Relaxed surfaces of Sc3FeGe3 (C2/m)

Miller indices refer to the conventional cell with roughly a = 10.1 Å, b = 4.0 Å, c = 13.1 Å, beta = 110.5°. A slab's termination, or an adsorbate's site, needn't be the most stable one. Unless it was free, the lattice is the bulk crystal's, which may come from another functional.

A (20-1) slab with H added as an adsorbate (8 Fe, 24 Ge, 1 H and 24 Sc atoms, net moment 0.3 μB), relaxed in RPBE with the first 28 atoms held:
57
Lattice="8.144 0 0 2.0208 12.4505 0 0 0 23.3406" pbc="T T F"
Ge 4.069 5.675 6.332
Ge 8.141 5.675 6.332
Sc 2.034 7.689 6.424
Sc 6.106 7.689 6.424
Sc 2.024 11.495 6.614
Sc 6.096 11.495 6.614
Sc 4.066 2.962 6.694
Sc 8.138 2.962 6.694
Ge 2.034 0.967 6.818
Ge 6.106 0.967 6.818
Ge 4.065 9.533 7.001
Ge 8.138 9.533 7.001
Fe 2.019 5.097 7.483
Fe 6.091 5.097 7.483
Fe 4.086 7.321 8.168
Fe 8.158 7.321 8.168
Ge 2.028 2.923 8.703
Ge 6.1 2.923 8.703
Ge 4.059 11.489 8.803
Ge 8.131 11.489 8.803
Sc 2.025 9.58 9.194
Sc 6.097 9.58 9.194
Sc 4.073 0.939 9.28
Sc 8.145 0.939 9.28
Ge 2.04 6.801 9.269
Ge 6.112 6.801 9.269
Sc 4.069 4.681 9.524
Sc 8.141 4.681 9.524
Sc 4.062 7.558 11.306
Sc 8.126 7.553 11.311
Sc 6.097 2.643 11.64
Sc 2.037 2.671 11.648
Ge 6.087 5.429 11.569
Ge 2.019 5.482 11.606
Sc 4.064 11.286 11.559
Sc 8.121 11.291 11.562
Ge 4.066 0.736 12.042
Ge 8.147 0.741 12.038
Ge 2.029 9.318 12.029
Ge 6.099 9.296 12.176
Fe 4.04 4.917 12.674
Fe 8.122 4.912 12.663
Fe 6.11 7.11 13.36
Fe 2.065 7.205 13.507
Ge 4.06 2.696 13.839
Ge 8.142 2.691 13.832
Ge 6.094 11.229 14.029
Ge 2.024 11.297 13.991
Sc 3.971 9.231 14.131
Sc 8.235 9.228 14.129
Sc 2.04 0.731 14.226
Sc 6.099 0.733 14.225
Sc 2.026 4.549 14.427
Sc 6.099 4.499 14.439
Ge 4.113 6.485 14.548
Ge 8.095 6.49 14.53
H 2.025 8.387 14.637

A (20-1) slab with OH added as an adsorbate (8 Fe, 24 Ge, 1 H, 1 O and 24 Sc atoms), relaxed in RPBE with the first 28 atoms held:
58
Lattice="8.144 0 0 2.0208 12.4505 0 0 0 23.3406" pbc="T T F"
Ge 4.069 5.675 6.332
Ge 8.141 5.675 6.332
Sc 2.034 7.689 6.424
Sc 6.106 7.689 6.424
Sc 2.024 11.495 6.614
Sc 6.096 11.495 6.614
Sc 4.066 2.962 6.694
Sc 8.138 2.962 6.694
Ge 2.034 0.967 6.818
Ge 6.106 0.967 6.818
Ge 4.065 9.533 7.001
Ge 8.138 9.533 7.001
Fe 2.019 5.097 7.483
Fe 6.091 5.097 7.483
Fe 4.086 7.321 8.168
Fe 8.158 7.321 8.168
Ge 2.028 2.923 8.703
Ge 6.1 2.923 8.703
Ge 4.059 11.489 8.803
Ge 8.131 11.489 8.803
Sc 2.025 9.58 9.194
Sc 6.097 9.58 9.194
Sc 4.073 0.939 9.28
Sc 8.145 0.939 9.28
Ge 2.04 6.801 9.269
Ge 6.112 6.801 9.269
Sc 4.069 4.681 9.524
Sc 8.141 4.681 9.524
Sc 4.06 7.567 11.316
Sc 8.131 7.565 11.311
Sc 8.129 11.311 11.545
Sc 6.105 2.67 11.633
Ge 2.013 5.455 11.571
Ge 6.088 5.454 11.574
Sc 4.057 11.314 11.567
Sc 2.033 2.675 11.675
Ge 4.069 0.757 12.068
Ge 8.144 0.758 12.068
Ge 2.026 9.326 12.128
Ge 6.101 9.326 12.126
Fe 4.038 4.927 12.658
Fe 8.117 4.927 12.662
Fe 2.036 7.155 13.366
Fe 6.11 7.157 13.368
Ge 4.086 2.726 13.814
Ge 8.119 2.726 13.816
Ge 2.011 11.266 13.957
Ge 6.109 11.266 13.952
Sc 4.064 9.275 14.146
Sc 8.136 9.269 14.137
Sc 6.105 0.758 14.232
Sc 2.025 4.55 14.429
Sc 6.098 4.556 14.427
Ge 4.059 6.561 14.51
Ge 8.132 6.558 14.515
Sc 2.032 0.767 14.571
O 2.021 0.767 16.463
H 1.896 0.702 17.414

A (20-1) slab with OH added as an adsorbate (8 Fe, 24 Ge, 1 H, 1 O and 24 Sc atoms, net moment 0.2 μB), relaxed in RPBE with the first 28 atoms held:
58
Lattice="8.144 0 0 2.0208 12.4505 0 0 0 23.3406" pbc="T T F"
Ge 4.069 5.675 6.332
Ge 8.141 5.675 6.332
Sc 2.034 7.689 6.424
Sc 6.106 7.689 6.424
Sc 2.024 11.495 6.614
Sc 6.096 11.495 6.614
Sc 4.066 2.962 6.694
Sc 8.138 2.962 6.694
Ge 2.034 0.967 6.818
Ge 6.106 0.967 6.818
Ge 4.065 9.533 7.001
Ge 8.138 9.533 7.001
Fe 2.019 5.097 7.483
Fe 6.091 5.097 7.483
Fe 4.086 7.321 8.168
Fe 8.158 7.321 8.168
Ge 2.028 2.923 8.703
Ge 6.1 2.923 8.703
Ge 4.059 11.489 8.803
Ge 8.131 11.489 8.803
Sc 2.025 9.58 9.194
Sc 6.097 9.58 9.194
Sc 4.073 0.939 9.28
Sc 8.145 0.939 9.28
Ge 2.04 6.801 9.269
Ge 6.112 6.801 9.269
Sc 4.069 4.681 9.524
Sc 8.141 4.681 9.524
Sc 4.046 7.568 11.349
Sc 8.147 7.563 11.353
Ge 6.087 5.42 11.53
Sc 2.004 2.676 11.635
Sc 6.136 2.664 11.633
Ge 2.018 5.445 11.566
Sc 4.031 11.278 11.571
Sc 8.154 11.279 11.571
Ge 4.068 0.77 11.993
Ge 8.144 0.726 12.056
Ge 6.099 9.305 12.091
Ge 2.027 9.31 12.324
Fe 8.112 4.9 12.641
Fe 4.047 4.917 12.651
Fe 6.11 7.096 13.274
Fe 2.046 7.117 13.376
Ge 4.067 2.708 13.809
Ge 8.14 2.717 13.836
Ge 6.092 11.466 13.822
Ge 2.02 11.222 14.108
Sc 2.007 0.771 14.231
Sc 6.132 0.771 14.231
Sc 2.036 4.542 14.403
Sc 6.093 4.54 14.394
Sc 4.397 9.294 14.39
Sc 7.803 9.3 14.387
Ge 4.071 6.549 14.487
Ge 8.133 6.553 14.46
O 6.1 9.209 15.744
H 6.1 8.299 16.097

A (20-1) slab (8 Fe, 24 Ge and 24 Sc atoms), relaxed in RPBE with the first 28 atoms held:
56
Lattice="8.144 0 0 2.0208 12.4505 0 0 0 23.3406" pbc="T T F"
Ge 4.069 5.675 6.332
Ge 8.141 5.675 6.332
Sc 2.034 7.689 6.424
Sc 6.106 7.689 6.424
Sc 2.024 11.495 6.614
Sc 6.096 11.495 6.614
Sc 4.066 2.962 6.694
Sc 8.138 2.962 6.694
Ge 2.034 0.967 6.818
Ge 6.106 0.967 6.818
Ge 4.065 9.533 7.001
Ge 8.138 9.533 7.001
Fe 2.019 5.097 7.483
Fe 6.091 5.097 7.483
Fe 4.086 7.321 8.168
Fe 8.158 7.321 8.168
Ge 2.028 2.923 8.703
Ge 6.1 2.923 8.703
Ge 4.059 11.489 8.803
Ge 8.131 11.489 8.803
Sc 2.025 9.58 9.194
Sc 6.097 9.58 9.194
Sc 4.073 0.939 9.28
Sc 8.145 0.939 9.28
Ge 2.04 6.801 9.269
Ge 6.112 6.801 9.269
Sc 4.069 4.681 9.524
Sc 8.141 4.681 9.524
Sc 4.062 7.563 11.316
Sc 8.132 7.561 11.32
Sc 2.033 2.662 11.646
Sc 6.105 2.663 11.647
Ge 2.016 5.441 11.572
Ge 6.088 5.442 11.573
Sc 4.061 11.303 11.562
Sc 8.126 11.303 11.562
Ge 4.071 0.756 12.034
Ge 8.143 0.75 12.042
Ge 2.029 9.319 12.145
Ge 6.103 9.319 12.131
Fe 4.044 4.926 12.673
Fe 8.114 4.917 12.672
Fe 2.04 7.143 13.361
Fe 6.106 7.15 13.364
Ge 4.064 2.71 13.836
Ge 8.138 2.708 13.843
Ge 2.024 11.274 14.011
Ge 6.096 11.275 14.034
Sc 4.077 9.277 14.147
Sc 8.128 9.28 14.148
Sc 2.038 0.745 14.226
Sc 6.102 0.746 14.225
Sc 2.025 4.554 14.419
Sc 6.092 4.551 14.419
Ge 4.06 6.559 14.521
Ge 8.131 6.565 14.506

A (20-1) slab with N added as an adsorbate (8 Fe, 24 Ge, 1 N and 24 Sc atoms, net moment 0.2 μB), relaxed in RPBE with the first 28 atoms held:
57
Lattice="8.144 0 0 2.0208 12.4505 0 0 0 23.3406" pbc="T T F"
Ge 4.069 5.675 6.332
Ge 8.141 5.675 6.332
Sc 2.034 7.689 6.424
Sc 6.106 7.689 6.424
Sc 2.024 11.495 6.614
Sc 6.096 11.495 6.614
Sc 4.066 2.962 6.694
Sc 8.138 2.962 6.694
Ge 2.034 0.967 6.818
Ge 6.106 0.967 6.818
Ge 4.065 9.533 7.001
Ge 8.138 9.533 7.001
Fe 2.019 5.097 7.483
Fe 6.091 5.097 7.483
Fe 4.086 7.321 8.168
Fe 8.158 7.321 8.168
Ge 2.028 2.923 8.703
Ge 6.1 2.923 8.703
Ge 4.059 11.489 8.803
Ge 8.131 11.489 8.803
Sc 2.025 9.58 9.194
Sc 6.097 9.58 9.194
Sc 4.073 0.939 9.28
Sc 8.145 0.939 9.28
Ge 2.04 6.801 9.269
Ge 6.112 6.801 9.269
Sc 4.069 4.681 9.524
Sc 8.141 4.681 9.524
Sc 8.143 7.55 11.307
Sc 4.052 7.57 11.272
Ge 6.107 5.438 11.546
Ge 2.001 5.448 11.561
Sc 4.114 11.309 11.614
Sc 8.08 11.31 11.616
Sc 1.993 2.656 11.654
Sc 6.149 2.654 11.652
Ge 4.072 0.789 11.995
Ge 8.145 0.725 12.117
Ge 2.03 9.329 12.129
Ge 6.105 9.279 12.087
Fe 4.048 5.024 12.6
Fe 8.113 4.859 12.651
Fe 6.094 7.128 13.342
Fe 2.055 7.138 13.366
Ge 4.069 2.87 13.658
Ge 8.14 2.67 13.887
Ge 2.031 11.282 13.945
Sc 4.023 9.227 14.152
Sc 8.185 9.237 14.157
Sc 2.338 0.73 14.43
Sc 5.811 0.731 14.431
Sc 6.12 4.539 14.437
Sc 2.012 4.551 14.428
Ge 6.1 10.967 14.399
Ge 4.064 6.516 14.539
Ge 8.133 6.534 14.47
N 4.074 0.259 15.307

A (20-1) slab with N added as an adsorbate (8 Fe, 24 Ge, 1 N and 24 Sc atoms), relaxed in RPBE with the first 28 atoms held:
57
Lattice="8.144 0 0 2.0208 12.4505 0 0 0 23.3406" pbc="T T F"
Ge 4.069 5.675 6.332
Ge 8.141 5.675 6.332
Sc 2.034 7.689 6.424
Sc 6.106 7.689 6.424
Sc 2.024 11.495 6.614
Sc 6.096 11.495 6.614
Sc 4.066 2.962 6.694
Sc 8.138 2.962 6.694
Ge 2.034 0.967 6.818
Ge 6.106 0.967 6.818
Ge 4.065 9.533 7.001
Ge 8.138 9.533 7.001
Fe 2.019 5.097 7.483
Fe 6.091 5.097 7.483
Fe 4.086 7.321 8.168
Fe 8.158 7.321 8.168
Ge 2.028 2.923 8.703
Ge 6.1 2.923 8.703
Ge 4.059 11.489 8.803
Ge 8.131 11.489 8.803
Sc 2.025 9.58 9.194
Sc 6.097 9.58 9.194
Sc 4.073 0.939 9.28
Sc 8.145 0.939 9.28
Ge 2.04 6.801 9.269
Ge 6.112 6.801 9.269
Sc 4.069 4.681 9.524
Sc 8.141 4.681 9.524
Sc 4.047 7.561 11.306
Sc 8.15 7.554 11.333
Sc 1.949 2.663 11.64
Sc 6.188 2.665 11.64
Ge 2.015 5.45 11.579
Ge 6.098 5.452 11.571
Sc 4.051 11.324 11.572
Sc 8.138 11.323 11.57
Ge 4.073 0.776 11.939
Ge 8.143 0.733 12.14
Ge 6.101 9.3 12.108
Ge 2.031 9.34 12.154
Fe 8.116 4.911 12.683
Fe 4.053 5.038 12.682
Fe 6.085 7.147 13.372
Fe 2.053 7.157 13.378
Ge 4.065 2.847 13.538
Ge 8.136 2.7 13.902
Ge 6.093 11.173 13.872
Ge 2.029 11.304 14.001
Sc 8.152 9.292 14.147
Sc 4.051 9.271 14.151
Sc 2.33 0.882 14.417
Sc 5.807 0.881 14.418
Sc 1.977 4.613 14.427
Sc 6.144 4.605 14.433
Ge 8.13 6.6 14.508
Ge 4.06 6.574 14.587
N 4.069 1.665 15.153

A (20-1) slab (12 Fe, 36 Ge and 36 Sc atoms), relaxed in r2SCAN:
84
Lattice="8.063 0 0 1.9714 12.3333 0 0 0 28.3038" pbc="T T F"
Ge 4 5.643 7.533
Ge 8.032 5.643 7.533
Sc 1.981 7.677 7.608
Sc 6.012 7.677 7.608
Sc 4.033 2.911 7.925
Sc 8.065 2.911 7.925
Sc 1.975 11.416 7.871
Sc 6.007 11.416 7.871
Ge 2.017 0.972 8.103
Ge 6.049 0.972 8.103
Ge 3.996 9.485 8.23
Ge 8.027 9.485 8.23
Fe 1.973 5.033 8.68
Fe 6.004 5.033 8.68
Fe 4.025 7.287 9.369
Fe 8.056 7.287 9.369
Ge 2.009 2.877 9.935
Ge 6.04 2.877 9.935
Ge 3.993 11.385 10.054
Ge 8.024 11.385 10.054
Sc 1.98 9.513 10.424
Sc 6.011 9.513 10.424
Sc 4.034 0.926 10.514
Sc 8.066 0.926 10.514
Ge 1.998 6.744 10.458
Ge 6.029 6.744 10.458
Sc 4.025 4.637 10.716
Sc 8.056 4.637 10.716
Sc 3.978 7.528 12.48
Sc 8.009 7.528 12.48
Ge 1.984 5.415 12.719
Ge 6.015 5.415 12.719
Sc 3.986 11.202 12.778
Sc 8.017 11.202 12.778
Sc 2.018 2.657 12.858
Sc 6.05 2.657 12.858
Ge 4.031 0.762 13.247
Ge 8.063 0.762 13.247
Ge 1.973 9.221 13.323
Ge 6.004 9.221 13.323
Fe 3.991 4.863 13.784
Fe 8.022 4.863 13.784
Fe 2.012 7.059 14.519
Fe 6.044 7.059 14.519
Ge 4.03 2.701 14.981
Ge 8.062 2.701 14.981
Ge 1.972 11.16 15.057
Ge 6.003 11.16 15.057
Sc 3.985 9.265 15.446
Sc 8.016 9.265 15.446
Sc 2.017 0.72 15.526
Sc 6.048 0.72 15.526
Ge 4.019 6.507 15.585
Ge 8.051 6.507 15.585
Sc 2.025 4.394 15.823
Sc 6.057 4.394 15.823
Sc 1.978 7.285 17.588
Sc 6.01 7.285 17.588
Ge 4.005 5.178 17.845
Ge 8.037 5.178 17.845
Sc 1.969 10.996 17.789
Sc 6 10.996 17.789
Sc 4.023 2.409 17.88
Sc 8.055 2.409 17.88
Ge 2.01 0.537 18.249
Ge 6.041 0.537 18.249
Ge 3.994 9.045 18.369
Ge 8.026 9.045 18.369
Fe 1.978 4.635 18.934
Fe 6.01 4.635 18.934
Fe 4.03 6.889 19.624
Fe 8.062 6.889 19.624
Ge 2.007 2.437 20.074
Ge 6.039 2.437 20.074
Ge 3.986 10.949 20.2
Ge 8.017 10.949 20.2
Sc 4.028 0.506 20.433
Sc 8.059 0.506 20.433
Sc 1.97 9.011 20.379
Sc 6.001 9.011 20.379
Sc 4.022 4.245 20.696
Sc 8.054 4.245 20.696
Ge 2.003 6.279 20.771
Ge 6.034 6.279 20.771
